Relaxed point defects in CoAs3 (Im-3)

Each is one defect in a periodic cell, named by the atoms that it adds and removes. Nearby atoms may have rearranged, and its site needn't be the most stable one. Unless it was free, the lattice is the bulk crystal's, which may come from another functional.

One interstitial Co atom (As48Co17, charge +2, atomic moments summing to 1.1 μB), loosely relaxed in r2SCAN:
65
Lattice="-8.2001 -8.2001 0 -8.2001 0 -8.2001 0 -8.2001 -8.2001" pbc="T T T"
As -12.297 -13.513 -15.101
Co -14.35 -14.318 -14.357
Co -10.245 -10.209 -14.395
As -8.2 -9.386 -13.649
As -8.201 -6.922 -13.61
As -15.105 -12.27 -13.539
As -9.485 -12.279 -13.546
As -13.536 -15.066 -12.317
As -11.068 -15.067 -12.308
As -13.541 -9.455 -12.296
As -11.058 -9.455 -12.305
As -15.119 -12.275 -11.072
As -9.492 -12.266 -11.077
As -8.201 -9.409 -10.996
As -8.201 -6.941 -11.036
Co -10.252 -14.313 -10.253
Co -10.243 -10.219 -10.271
Co -6.159 -10.218 -10.271
Co -10.247 -6.138 -10.26
Co -6.155 -6.137 -10.262
Co -14.354 -10.208 -10.229
As -12.306 -13.513 -9.5
As -12.279 -11.032 -9.504
As -13.57 -8.152 -9.436
As -10.992 -8.183 -9.446
As -5.41 -8.181 -9.447
As -2.832 -8.153 -9.435
As -9.437 -13.556 -8.197
As -6.965 -13.555 -8.199
As -9.432 -10.969 -8.219
As -6.969 -10.968 -8.219
As -9.436 -5.516 -8.197
As -6.966 -5.516 -8.198
As -9.64 -2.997 -8.216
As -6.761 -2.996 -8.217
Co -8.202 -1.331 -8.146
As -13.567 -8.153 -6.979
As -10.984 -8.183 -6.967
As -5.417 -8.183 -6.968
As -2.835 -8.154 -6.978
As -12.277 -11.034 -6.923
As -4.123 -11.034 -6.922
As -4.105 -5.313 -6.901
Co -6.154 -6.138 -6.151
Co -2.053 -6.118 -6.156
Co -6.156 -2.009 -6.196
Co -10.24 -10.221 -6.148
Co -6.16 -10.221 -6.148
Co -10.248 -6.138 -6.15
As -8.2 -9.411 -5.406
As -8.201 -6.942 -5.379
As -6.916 -4.079 -5.346
As -1.296 -4.07 -5.339
As -5.334 -6.867 -4.109
As -2.866 -6.866 -4.116
As -5.344 -1.254 -4.105
As -2.86 -1.256 -4.095
As -6.91 -4.065 -2.877
As -1.283 -4.077 -2.872
As -8.201 -9.39 -2.762
As -8.201 -6.92 -2.809
Co -6.15 -6.112 -2.054
Co -2.047 -2.008 -2.028
As -4.096 -5.313 -1.3
As -4.123 -2.832 -1.304

One interstitial As atom (As49Co16, charge +1), loosely relaxed in r2SCAN:
65
Lattice="-8.2001 -8.2001 0 -8.2001 0 -8.2001 0 -8.2001 -8.2001" pbc="T T T"
As -12.297 -13.529 -15.147
Co -14.344 -14.344 -14.434
Co -10.277 -10.243 -14.424
As -8.201 -7.024 -14.013
As -8.199 -9.441 -13.776
As -15.102 -12.304 -13.593
As -9.504 -12.282 -13.583
As -13.566 -15.126 -12.372
As -11.08 -15.096 -12.357
As -11.066 -9.511 -12.37
As -8.198 -7.008 -11.352
As -15.122 -12.303 -11.112
As -9.503 -12.298 -11.124
As -8.199 -9.448 -11.113
Co -10.262 -14.347 -10.312
Co -10.268 -10.261 -10.331
Co -6.131 -10.259 -10.33
Co -14.351 -10.231 -10.333
Co -10.168 -6.21 -10.258
Co -6.228 -6.208 -10.259
As -12.316 -11.075 -9.581
As -12.327 -13.559 -9.536
As -13.631 -8.191 -9.501
As -11.062 -8.247 -9.493
As -5.336 -8.245 -9.492
As -2.767 -8.192 -9.5
As -8.201 -7.437 -8.98
As -9.442 -13.564 -8.272
As -6.958 -13.565 -8.272
As -9.436 -10.98 -8.283
As -6.964 -10.981 -8.284
As -9.421 -2.644 -8.281
As -6.976 -2.644 -8.283
As -9.425 -5.289 -8.169
As -6.974 -5.288 -8.17
As -12.29 -11.063 -6.978
As -4.107 -11.062 -6.978
As -13.56 -8.196 -7.027
As -10.994 -8.194 -7.02
As -5.405 -8.192 -7.02
As -2.838 -8.198 -7.026
As -4.107 -5.33 -6.947
Co -10.243 -10.247 -6.221
Co -6.155 -10.247 -6.224
Co -10.261 -6.127 -6.181
Co -6.144 -6.128 -6.18
Co -2.058 -6.143 -6.235
Co -6.121 -2.042 -6.226
As -8.199 -9.427 -5.473
As -8.202 -6.94 -5.435
As -6.894 -4.08 -5.382
As -1.297 -4.105 -5.392
As -11.065 -9.493 -4.167
As -5.334 -9.492 -4.17
As -5.319 -6.894 -4.158
As -2.831 -6.925 -4.172
As -5.333 -1.312 -4.17
As -8.2 -9.431 -2.894
As -8.196 -6.954 -2.857
As -6.895 -4.097 -2.924
As -1.278 -4.104 -2.912
Co -6.132 -6.143 -2.111
Co -2.046 -2.033 -2.13
As -4.083 -2.875 -1.38
As -4.067 -5.358 -1.335

One interstitial As atom (As49Co16, charge +3), loosely relaxed in r2SCAN:
65
Lattice="-8.2001 -8.2001 0 -8.2001 0 -8.2001 0 -8.2001 -8.2001" pbc="T T T"
As -12.316 -13.556 -15.091
As -12.309 -11.074 -15.074
Co -14.422 -14.398 -14.368
Co -10.258 -10.259 -14.317
As -8.201 -9.469 -13.559
As -15.117 -12.294 -13.515
As -9.502 -12.306 -13.52
As -8.207 -6.882 -13.221
As -11.072 -15.1 -12.298
As -13.542 -9.502 -12.265
As -11.077 -9.52 -12.264
As -11.05 -6.939 -12.281
As -5.35 -6.938 -12.282
As -9.503 -12.297 -11.063
As -15.101 -12.303 -11.04
As -8.202 -9.477 -10.925
As -8.199 -7.009 -10.654
Co -10.267 -14.341 -10.248
Co -14.353 -10.251 -10.229
Co -10.262 -10.257 -10.223
Co -6.14 -10.252 -10.221
Co -10.239 -6.16 -10.203
Co -6.16 -6.158 -10.205
As -12.312 -13.533 -9.484
As -12.312 -11.066 -9.473
As -13.603 -8.201 -9.421
As -11.033 -8.208 -9.415
As -5.364 -8.204 -9.413
As -2.797 -8.202 -9.42
As -9.523 -13.474 -8.252
As -6.873 -13.455 -8.259
As -9.439 -10.864 -8.177
As -6.964 -10.848 -8.175
As -9.439 -2.79 -8.184
As -6.962 -2.792 -8.183
As -9.439 -5.368 -8.146
As -6.961 -5.369 -8.147
As -8.152 -15.471 -7.361
As -13.529 -8.252 -6.942
As -10.97 -8.191 -6.946
As -5.421 -8.19 -6.945
As -2.865 -8.245 -6.939
As -4.083 -5.356 -6.887
As -4.092 -2.876 -6.873
Co -1.981 -6.193 -6.163
Co -10.245 -10.242 -6.132
Co -6.155 -10.242 -6.13
Co -10.26 -6.152 -6.126
Co -6.139 -6.149 -6.126
Co -6.142 -2.061 -6.115
As -8.199 -6.955 -5.38
As -8.201 -9.43 -5.347
As -6.9 -4.106 -5.32
As -1.284 -4.092 -5.315
As -5.328 -6.9 -4.099
As -5.326 -1.319 -4.063
As -2.86 -1.301 -4.066
As -6.899 -4.092 -2.864
As -8.199 -9.435 -2.771
As -8.201 -6.955 -2.806
As -1.299 -4.104 -2.839
Co -6.131 -6.137 -2.051
Co -2.046 -2.051 -2.031
As -4.086 -5.332 -1.287
As -4.088 -2.862 -1.275

One interstitial As atom (As49Co16, charge -1), relaxed in r2SCAN:
65
Lattice="-8.2001 -8.2001 0 -8.2001 0 -8.2001 0 -8.2001 -8.2001" pbc="T T T"
As -12.299 -13.534 -15.102
As -12.304 -11.063 -15.119
Co -10.267 -10.247 -14.355
Co -14.34 -14.336 -14.341
As -8.204 -9.397 -13.662
As -8.202 -6.955 -13.589
As -15.105 -12.297 -13.542
As -9.495 -12.294 -13.545
As -13.533 -15.095 -12.31
As -11.06 -15.106 -12.316
As -13.534 -9.5 -12.305
As -11.062 -9.495 -12.295
As -15.105 -12.3 -11.068
As -9.494 -12.308 -11.071
As -8.204 -9.441 -11.007
As -8.201 -6.978 -10.982
Co -10.259 -14.357 -10.255
Co -14.34 -10.259 -10.275
Co -10.251 -10.255 -10.254
Co -6.158 -10.246 -10.254
Co -10.258 -6.152 -10.258
Co -6.145 -6.151 -10.257
As -12.301 -13.537 -9.496
As -12.302 -11.066 -9.511
As -13.566 -8.199 -9.448
As -10.961 -8.206 -9.447
As -5.432 -8.2 -9.444
As -2.836 -8.204 -9.445
As -9.419 -13.636 -8.197
As -6.984 -13.64 -8.198
As -9.427 -10.985 -8.211
As -6.976 -10.982 -8.211
As -9.425 -5.433 -8.205
As -6.983 -5.439 -8.203
As -9.419 -2.765 -8.216
As -6.996 -2.745 -8.218
As -8.155 -0.066 -8.178
As -13.565 -8.189 -6.968
As -10.956 -8.197 -6.973
As -5.435 -8.199 -6.969
As -2.836 -8.195 -6.969
As -4.107 -5.336 -6.901
As -4.101 -2.863 -6.915
Co -10.257 -10.25 -6.16
Co -6.148 -10.248 -6.158
Co -10.249 -6.15 -6.158
Co -6.16 -6.154 -6.156
Co -6.138 -2.041 -6.154
Co -2.062 -6.141 -6.145
As -8.202 -9.422 -5.428
As -8.205 -6.956 -5.395
As -6.906 -4.093 -5.345
As -1.306 -4.099 -5.343
As -5.339 -6.905 -4.118
As -2.869 -6.899 -4.112
As -5.343 -1.29 -4.093
As -2.87 -1.301 -4.104
As -6.904 -4.103 -2.872
As -1.304 -4.101 -2.869
As -8.2 -9.441 -2.826
As -8.196 -6.997 -2.749
Co -6.133 -6.15 -2.059
Co -2.06 -2.059 -2.072
As -4.097 -5.333 -1.298
As -4.104 -2.862 -1.314

One interstitial As atom (As49Co16, charge +2, atomic moments summing to 0.8 μB), loosely relaxed in r2SCAN:
65
Lattice="-8.2001 -8.2001 0 -8.2001 0 -8.2001 0 -8.2001 -8.2001" pbc="T T T"
As -12.299 -13.532 -15.148
Co -14.349 -14.347 -14.437
Co -10.261 -10.243 -14.429
As -8.198 -7 -13.975
As -8.2 -9.449 -13.741
As -15.102 -12.302 -13.597
As -9.501 -12.287 -13.579
As -13.56 -15.127 -12.374
As -11.075 -15.099 -12.359
As -11.069 -9.512 -12.367
As -8.2 -6.98 -11.369
As -15.121 -12.303 -11.118
As -9.503 -12.303 -11.123
As -8.198 -9.465 -11.113
Co -10.264 -14.348 -10.313
Co -10.26 -10.259 -10.33
Co -6.137 -10.26 -10.329
Co -14.35 -10.241 -10.324
Co -10.166 -6.205 -10.259
Co -6.233 -6.206 -10.261
As -12.31 -11.075 -9.578
As -12.326 -13.558 -9.539
As -13.627 -8.195 -9.501
As -11.063 -8.247 -9.496
As -5.336 -8.247 -9.496
As -2.772 -8.194 -9.501
As -8.201 -7.376 -9.003
As -9.441 -13.565 -8.275
As -6.957 -13.566 -8.276
As -9.437 -10.986 -8.28
As -6.961 -10.986 -8.279
As -9.428 -2.649 -8.283
As -6.971 -2.65 -8.283
As -9.457 -5.268 -8.171
As -6.941 -5.269 -8.172
As -12.293 -11.063 -6.978
As -4.108 -11.062 -6.978
As -13.562 -8.197 -7.029
As -10.992 -8.196 -7.02
As -5.406 -8.197 -7.02
As -2.836 -8.196 -7.029
As -4.097 -5.332 -6.948
Co -10.246 -10.247 -6.22
Co -6.155 -10.247 -6.219
Co -10.259 -6.132 -6.185
Co -6.137 -6.131 -6.186
Co -2.047 -6.148 -6.236
Co -6.139 -2.042 -6.229
As -8.201 -9.429 -5.469
As -8.198 -6.943 -5.436
As -6.897 -4.087 -5.379
As -1.297 -4.102 -5.396
As -11.062 -9.496 -4.166
As -5.337 -9.496 -4.165
As -5.322 -6.9 -4.16
As -2.838 -6.926 -4.173
As -5.33 -1.313 -4.167
As -8.198 -9.435 -2.893
As -8.201 -6.959 -2.859
As -6.896 -4.104 -2.923
As -1.278 -4.102 -2.918
Co -6.136 -6.15 -2.114
Co -2.048 -2.039 -2.124
As -4.087 -2.875 -1.378
As -4.075 -5.358 -1.339

Co in place of one As atom (As47Co17, charge +2, atomic moments summing to 2.1 μB), loosely relaxed in r2SCAN:
64
Lattice="-8.2001 -8.2001 0 -8.2001 0 -8.2001 0 -8.2001 -8.2001" pbc="T T T"
As -12.296 -13.55 -15.123
As -12.304 -11.066 -15.111
Co -14.348 -14.362 -14.379
Co -10.261 -10.23 -14.36
As -8.202 -9.376 -13.615
As -15.111 -12.342 -13.522
As -9.5 -12.283 -13.537
Co -8.202 -6.968 -13.424
As -13.58 -15.133 -12.316
As -11.085 -15.103 -12.316
As -13.54 -9.49 -12.292
As -11.074 -9.498 -12.293
As -15.099 -12.294 -11.056
As -9.502 -12.297 -11.077
As -8.201 -9.448 -10.982
As -8.202 -6.993 -10.789
Co -10.258 -14.352 -10.271
Co -10.255 -10.252 -10.263
Co -6.147 -10.25 -10.26
Co -14.35 -10.246 -10.252
Co -10.246 -6.155 -10.243
Co -6.158 -6.154 -10.244
As -12.3 -13.541 -9.505
As -12.304 -11.057 -9.5
As -13.591 -8.2 -9.445
As -11.013 -8.209 -9.435
As -5.389 -8.206 -9.435
As -2.811 -8.203 -9.446
As -9.442 -13.579 -8.224
As -6.961 -13.579 -8.224
As -9.443 -11.002 -8.212
As -6.959 -11.001 -8.21
As -9.441 -5.372 -8.181
As -6.962 -5.371 -8.182
As -9.44 -2.789 -8.212
As -6.962 -2.788 -8.21
As -13.562 -8.192 -6.984
As -10.985 -8.203 -6.962
As -5.418 -8.203 -6.962
As -2.841 -8.193 -6.985
As -4.107 -5.349 -6.924
As -4.099 -2.865 -6.911
Co -2.056 -6.162 -6.178
Co -6.141 -2.03 -6.157
Co -10.247 -10.261 -6.145
Co -6.155 -10.261 -6.143
Co -10.257 -6.144 -6.145
Co -6.147 -6.144 -6.146
As -8.201 -9.445 -5.394
As -8.201 -6.954 -5.408
As -6.903 -4.083 -5.337
As -1.292 -4.142 -5.323
As -5.318 -6.902 -4.117
As -2.823 -6.934 -4.115
As -5.328 -1.297 -4.092
As -2.862 -1.291 -4.093
As -6.9 -4.095 -2.877
As -1.303 -4.097 -2.856
As -8.2 -9.442 -2.8
As -8.202 -6.961 -2.834
Co -6.146 -6.15 -2.073
Co -2.051 -2.048 -2.054
As -4.103 -5.341 -1.305
As -4.097 -2.856 -1.3

Co in place of one As atom (As47Co17, charge +4), relaxed in r2SCAN:
64
Lattice="-8.2001 -8.2001 0 -8.2001 0 -8.2001 0 -8.2001 -8.2001" pbc="T T T"
As -12.311 -13.552 -15.133
As -12.3 -11.069 -15.131
Co -8.201 -7.31 -14.598
Co -14.473 -14.412 -14.394
Co -10.241 -10.234 -14.363
As -9.491 -12.302 -13.551
As -8.2 -9.333 -13.593
As -15.083 -12.32 -13.544
As -11.119 -15.11 -12.329
As -13.519 -9.494 -12.303
As -11.055 -9.518 -12.304
As -10.976 -6.958 -12.332
As -5.424 -6.958 -12.332
As -15.079 -12.295 -11.085
As -9.501 -12.302 -11.087
As -8.2 -9.413 -10.955
As -8.2 -6.997 -10.593
Co -10.263 -14.355 -10.285
Co -14.345 -10.247 -10.263
Co -10.242 -10.25 -10.261
Co -6.157 -10.249 -10.261
Co -10.222 -6.155 -10.25
Co -6.178 -6.155 -10.25
As -12.305 -13.538 -9.503
As -12.3 -11.064 -9.506
As -13.59 -8.201 -9.464
As -2.809 -8.201 -9.464
As -11.027 -8.207 -9.448
As -5.372 -8.206 -9.447
As -9.422 -13.545 -8.271
As -6.979 -13.545 -8.271
As -9.441 -10.972 -8.209
As -6.958 -10.971 -8.208
As -9.442 -5.35 -8.172
As -6.958 -5.349 -8.172
As -9.433 -2.774 -8.223
As -6.966 -2.774 -8.223
As -13.566 -8.224 -7.003
As -10.977 -8.195 -6.973
As -5.423 -8.196 -6.973
As -2.834 -8.224 -7.003
As -4.09 -5.351 -6.933
As -4.099 -2.868 -6.93
Co -10.258 -10.265 -6.152
Co -6.14 -10.266 -6.151
Co -10.266 -6.151 -6.152
Co -6.135 -6.152 -6.152
Co -1.928 -6.212 -6.194
Co -6.158 -2.034 -6.162
As -8.199 -9.458 -5.39
As -8.2 -6.954 -5.409
As -6.909 -4.102 -5.351
As -1.317 -4.12 -5.344
As -5.28 -6.909 -4.129
As -5.344 -1.317 -4.104
As -2.88 -1.296 -4.103
As -8.2 -6.96 -2.861
As -6.898 -4.101 -2.887
As -1.32 -4.096 -2.885
As -8.199 -9.439 -2.822
Co -6.137 -6.155 -2.085
Co -2.054 -2.047 -2.063
As -4.095 -5.338 -1.302
As -4.099 -2.864 -1.307

Co in place of one As atom (As47Co17, charge -2, atomic moments summing to 3.8 μB), relaxed in r2SCAN:
64
Lattice="-8.2001 -8.2001 0 -8.2001 0 -8.2001 0 -8.2001 -8.2001" pbc="T T T"
As -12.27 -13.529 -15.105
As -12.293 -11.064 -15.113
Co -14.298 -14.351 -14.377
Co -10.254 -10.246 -14.354
As -8.202 -9.255 -13.622
As -15.113 -12.364 -13.526
As -9.49 -12.284 -13.538
Co -8.202 -6.79 -13.482
As -11.092 -15.108 -12.316
As -13.525 -9.508 -12.296
As -11.047 -9.509 -12.293
As -5.399 -6.913 -12.313
As -15.097 -12.31 -11.054
As -9.497 -12.303 -11.069
As -8.2 -9.411 -11.019
As -8.202 -6.95 -11.041
Co -10.256 -14.357 -10.258
Co -14.346 -10.252 -10.253
Co -6.153 -10.253 -10.252
Co -10.243 -10.257 -10.25
Co -10.266 -6.148 -10.222
Co -6.141 -6.145 -10.219
As -12.299 -13.533 -9.494
As -12.296 -11.061 -9.505
As -13.589 -8.203 -9.439
As -10.986 -8.205 -9.426
As -5.415 -8.2 -9.426
As -2.813 -8.207 -9.439
As -9.433 -13.629 -8.192
As -6.971 -13.627 -8.189
As -9.436 -11.019 -8.208
As -6.965 -11.018 -8.212
As -9.438 -5.396 -8.184
As -6.966 -5.394 -8.18
As -9.433 -2.797 -8.202
As -6.968 -2.796 -8.207
As -13.606 -8.196 -6.965
As -10.995 -8.207 -6.957
As -5.408 -8.207 -6.957
As -2.796 -8.196 -6.966
As -4.134 -5.329 -6.905
As -4.11 -2.864 -6.913
Co -2.105 -6.151 -6.179
Co -6.15 -2.046 -6.156
Co -10.25 -10.271 -6.148
Co -6.154 -10.272 -6.149
Co -6.168 -6.15 -6.144
Co -10.234 -6.149 -6.146
As -8.202 -9.458 -5.391
As -8.202 -6.976 -5.392
As -1.291 -4.164 -5.327
As -6.912 -4.084 -5.337
As -5.312 -6.906 -4.112
As -2.805 -6.915 -4.116
As -5.354 -1.307 -4.098
As -2.875 -1.31 -4.092
As -6.905 -4.099 -2.869
As -1.304 -4.115 -2.855
As -8.2 -9.45 -2.8
As -8.202 -6.973 -2.813
Co -6.151 -6.153 -2.055
Co -2.051 -2.056 -2.051
As -4.105 -5.332 -1.293
As -4.104 -2.861 -1.305

Co in place of one As atom (As47Co17, charge -4, atomic moments summing to 2 μB), loosely relaxed in r2SCAN:
64
Lattice="-8.2001 -8.2001 0 -8.2001 0 -8.2001 0 -8.2001 -8.2001" pbc="T T T"
As -12.293 -11.06 -15.141
Co -14.24 -14.312 -14.427
Co -10.258 -10.25 -14.38
As -15.105 -12.385 -13.565
As -9.491 -12.283 -13.558
As -8.2 -9.217 -13.625
Co -8.189 -6.878 -13.426
As -10.911 -6.917 -12.372
As -5.499 -6.918 -12.372
As -11.132 -15.113 -12.347
As -13.514 -9.517 -12.32
As -11.035 -9.522 -12.32
As -15.094 -12.321 -11.09
As -9.502 -12.319 -11.091
As -8.201 -6.964 -11.059
As -8.198 -9.435 -11.015
Co -10.26 -14.372 -10.286
Co -14.349 -10.258 -10.277
Co -10.245 -10.275 -10.269
Co -6.151 -10.273 -10.268
Co -10.25 -6.152 -10.238
Co -6.152 -6.15 -10.237
As -12.306 -13.539 -9.524
As -12.296 -11.072 -9.534
As -13.582 -8.212 -9.465
As -10.975 -8.211 -9.458
As -5.424 -8.208 -9.457
As -2.817 -8.215 -9.466
As -9.434 -13.663 -8.204
As -6.966 -13.662 -8.204
As -9.434 -11.034 -8.231
As -6.965 -11.033 -8.232
As -9.436 -5.395 -8.207
As -6.965 -5.394 -8.205
As -9.432 -2.79 -8.225
As -6.967 -2.789 -8.225
As -13.625 -8.179 -6.986
As -10.994 -8.207 -6.988
As -5.406 -8.208 -6.987
As -2.773 -8.179 -6.986
As -12.256 -5.323 -6.932
As -4.143 -5.323 -6.932
As -4.109 -2.86 -6.941
Co -10.246 -10.269 -6.177
Co -6.155 -10.269 -6.175
Co -10.226 -6.15 -6.17
Co -6.174 -6.15 -6.17
Co -2.159 -6.113 -6.226
Co -6.144 -2.049 -6.18
As -8.201 -9.467 -5.422
As -8.2 -6.983 -5.414
As -1.295 -4.186 -5.366
As -6.908 -4.083 -5.358
As -5.271 -6.913 -4.146
As -5.364 -1.322 -4.121
As -2.885 -1.318 -4.12
As -6.897 -4.116 -2.891
As -1.304 -4.124 -2.891
As -8.198 -9.458 -2.829
As -8.201 -6.979 -2.841
Co -6.142 -6.169 -2.086
Co -2.047 -2.061 -2.078
As -4.095 -5.338 -1.324
As -4.101 -2.872 -1.334

Co in place of one As atom (As47Co17, charge +1, atomic moments summing to 1.2 μB), loosely relaxed in r2SCAN:
64
Lattice="-8.2001 -8.2001 0 -8.2001 0 -8.2001 0 -8.2001 -8.2001" pbc="T T T"
As -12.287 -13.548 -15.118
As -12.304 -11.073 -15.109
Co -14.328 -14.391 -14.37
Co -10.265 -10.225 -14.358
As -8.201 -9.227 -13.612
As -15.111 -12.364 -13.517
As -9.493 -12.274 -13.542
Co -8.201 -6.775 -13.406
As -13.562 -15.138 -12.305
As -11.074 -15.112 -12.316
As -13.538 -9.503 -12.291
As -11.066 -9.506 -12.289
As -9.499 -12.296 -11.077
As -15.095 -12.3 -11.05
As -8.201 -9.428 -11.016
As -8.201 -6.975 -10.964
Co -10.257 -14.355 -10.268
Co -10.251 -10.255 -10.253
Co -6.152 -10.255 -10.253
Co -14.351 -10.248 -10.248
Co -10.261 -6.149 -10.244
Co -6.141 -6.149 -10.244
As -12.295 -13.539 -9.499
As -12.304 -11.06 -9.498
As -13.577 -8.205 -9.447
As -10.989 -8.206 -9.432
As -5.414 -8.206 -9.432
As -2.825 -8.205 -9.447
As -9.436 -13.6 -8.214
As -6.967 -13.6 -8.214
As -9.439 -11.014 -8.209
As -6.963 -11.014 -8.208
As -9.437 -5.387 -8.187
As -6.966 -5.387 -8.187
As -9.437 -2.795 -8.205
As -6.965 -2.795 -8.205
As -13.544 -8.206 -6.986
As -10.972 -8.21 -6.962
As -5.431 -8.21 -6.962
As -2.859 -8.206 -6.986
As -4.116 -5.348 -6.918
As -4.098 -2.873 -6.909
Co -2.075 -6.191 -6.17
Co -6.137 -2.025 -6.158
Co -10.244 -10.274 -6.142
Co -6.158 -10.274 -6.142
Co -10.247 -6.149 -6.144
Co -6.155 -6.149 -6.144
As -8.201 -9.452 -5.388
As -8.201 -6.961 -5.403
As -1.292 -4.164 -5.317
As -6.908 -4.074 -5.343
As -5.328 -6.912 -4.116
As -2.841 -6.938 -4.104
As -5.337 -1.306 -4.089
As -2.865 -1.303 -4.091
As -6.904 -4.096 -2.877
As -8.201 -9.443 -2.795
As -8.201 -6.964 -2.826
As -1.308 -4.1 -2.849
Co -6.146 -6.155 -2.068
Co -2.052 -2.048 -2.048
As -4.107 -5.339 -1.299
As -4.099 -2.86 -1.298

Co in place of one As atom (As47Co17, charge -1, atomic moments summing to 3 μB), relaxed in r2SCAN:
64
Lattice="-8.2001 -8.2001 0 -8.2001 0 -8.2001 0 -8.2001 -8.2001" pbc="T T T"
As -12.271 -13.53 -15.113
As -12.296 -11.069 -15.108
Co -14.29 -14.373 -14.369
Co -10.26 -10.234 -14.357
As -8.201 -9.239 -13.66
As -15.092 -12.377 -13.52
As -9.493 -12.277 -13.537
Co -8.201 -6.762 -13.491
As -11.088 -15.108 -12.316
As -13.527 -9.504 -12.289
As -11.051 -9.51 -12.29
As -11.014 -6.928 -12.305
As -5.389 -6.926 -12.304
As -15.093 -12.309 -11.051
As -9.501 -12.304 -11.07
As -8.202 -9.387 -11.044
As -8.202 -6.919 -11.041
Co -10.256 -14.359 -10.259
Co -10.239 -10.257 -10.252
Co -6.162 -10.253 -10.255
Co -14.344 -10.252 -10.25
Co -10.27 -6.146 -10.219
Co -6.136 -6.143 -10.219
As -12.296 -13.535 -9.497
As -12.296 -11.061 -9.499
As -13.58 -8.204 -9.442
As -10.978 -8.206 -9.427
As -5.425 -8.202 -9.427
As -2.824 -8.208 -9.441
As -9.44 -13.626 -8.195
As -6.964 -13.624 -8.194
As -9.435 -11.026 -8.205
As -6.966 -11.024 -8.208
As -9.436 -5.391 -8.185
As -6.967 -5.39 -8.183
As -9.437 -2.798 -8.203
As -6.965 -2.797 -8.207
As -13.572 -8.203 -6.971
As -10.981 -8.21 -6.955
As -5.421 -8.21 -6.956
As -2.83 -8.203 -6.971
As -4.13 -5.33 -6.913
As -4.104 -2.869 -6.907
Co -2.112 -6.173 -6.169
Co -6.142 -2.035 -6.161
Co -10.245 -10.277 -6.139
Co -6.156 -10.279 -6.141
Co -10.236 -6.146 -6.145
Co -6.165 -6.148 -6.145
As -8.2 -9.461 -5.385
As -8.201 -6.968 -5.391
As -1.31 -4.177 -5.32
As -6.908 -4.077 -5.338
As -5.316 -6.907 -4.114
As -5.351 -1.309 -4.094
As -2.874 -1.305 -4.086
As -6.903 -4.1 -2.872
As -8.202 -9.452 -2.795
As -8.202 -6.973 -2.815
As -1.31 -4.112 -2.85
Co -6.15 -6.156 -2.059
Co -2.056 -2.056 -2.047
As -4.108 -5.335 -1.297
As -4.108 -2.86 -1.3

Co in place of one As atom (As47Co17, charge -3, atomic moments summing to 2.9 μB), loosely relaxed in r2SCAN:
64
Lattice="-8.2001 -8.2001 0 -8.2001 0 -8.2001 0 -8.2001 -8.2001" pbc="T T T"
As -12.267 -13.525 -15.107
As -12.295 -11.058 -15.115
Co -14.278 -14.322 -14.388
Co -10.259 -10.246 -14.354
As -8.201 -9.227 -13.603
As -15.116 -12.372 -13.535
As -9.489 -12.28 -13.538
Co -8.201 -6.863 -13.421
As -11.101 -15.107 -12.32
As -13.522 -9.51 -12.294
As -11.04 -9.509 -12.296
As -5.423 -6.909 -12.332
As -15.098 -12.315 -11.062
As -9.498 -12.304 -11.068
As -8.202 -9.421 -10.996
As -8.201 -6.955 -11.032
Co -10.255 -14.359 -10.259
Co -14.35 -10.255 -10.253
Co -10.248 -10.262 -10.246
Co -6.155 -10.262 -10.246
Co -10.26 -6.148 -10.221
Co -6.143 -6.148 -10.221
As -12.301 -13.534 -9.497
As -12.298 -11.065 -9.507
As -13.591 -8.208 -9.437
As -10.989 -8.203 -9.43
As -5.414 -8.204 -9.43
As -2.812 -8.207 -9.437
As -9.431 -13.641 -8.185
As -6.971 -13.641 -8.185
As -9.437 -11.022 -8.207
As -6.966 -11.022 -8.206
As -9.438 -5.39 -8.184
As -6.965 -5.391 -8.184
As -9.434 -2.789 -8.202
As -6.969 -2.789 -8.201
As -13.63 -8.181 -6.961
As -11.002 -8.204 -6.961
As -5.4 -8.204 -6.961
As -2.772 -8.181 -6.961
As -4.136 -5.326 -6.907
As -4.107 -2.858 -6.915
Co -2.125 -6.122 -6.188
Co -6.143 -2.046 -6.154
Co -10.247 -10.263 -6.15
Co -6.155 -10.263 -6.15
Co -10.23 -6.147 -6.148
Co -6.173 -6.147 -6.148
As -8.201 -9.457 -5.392
As -8.201 -6.977 -5.392
As -1.287 -4.172 -5.335
As -6.913 -4.08 -5.338
As -5.301 -6.907 -4.12
As -2.779 -6.908 -4.132
As -5.362 -1.309 -4.096
As -2.881 -1.31 -4.095
As -6.904 -4.105 -2.868
As -1.305 -4.114 -2.862
As -8.201 -9.454 -2.801
As -8.201 -6.976 -2.814
Co -6.147 -6.16 -2.06
Co -2.053 -2.055 -2.053
As -4.101 -5.334 -1.297
As -4.105 -2.865 -1.308
